Relaxed structures: NiGe4

Films of NiGe4 were cut with (001) or (101) faces. Each has the bulk's composition, and bare surfaces. The in-plane lattice was held at the bulk's, and all atoms relaxed.

The (001) surface of NiGe4 (P4/nbm), 10.4 Å film, relaxed in PBEsol:
20
Lattice="5.6076 0 0 0 5.6076 0 0 0 20.9629" pbc="T T F"
Ge 1.445 1.359 6.541
Ge 4.249 1.445 6.541
Ge 1.359 4.162 6.541
Ge 4.162 4.249 6.541
Ni 0 0 8.12
Ni 2.804 2.804 8.12
Ge 3.805 1.002 9.277
Ge 1.002 1.802 9.277
Ge 4.606 3.805 9.277
Ge 1.802 4.606 9.277
Ge 1.802 1.002 11.686
Ge 4.606 1.802 11.686
Ge 1.002 3.805 11.686
Ge 3.805 4.606 11.686
Ni 0 0 12.842
Ni 2.804 2.804 12.842
Ge 1.359 1.445 14.422
Ge 4.162 1.359 14.422
Ge 1.445 4.249 14.422
Ge 4.249 4.162 14.422

The (001) surface of NiGe4 (P4/nbm), 10.4 Å film, relaxed in r2SCAN (doubtful):
20
Lattice="5.585 0 0 0 5.585 0 0 0 20.9629" pbc="T T F"
Ge 1.396 1.396 6.312
Ge 4.189 1.396 6.312
Ge 1.396 4.189 6.312
Ge 4.189 4.189 6.312
Ni 0 0 7.936
Ni 2.793 2.793 7.936
Ge 1.396 1.396 9.223
Ge 4.189 1.396 9.223
Ge 1.396 4.189 9.223
Ge 4.189 4.189 9.223
Ge 1.396 1.396 11.74
Ge 4.189 1.396 11.74
Ge 1.396 4.189 11.74
Ge 4.189 4.189 11.74
Ni 0 0 13.026
Ni 2.793 2.793 13.026
Ge 1.396 1.396 14.65
Ge 4.189 1.396 14.65
Ge 1.396 4.189 14.65
Ge 4.189 4.189 14.65
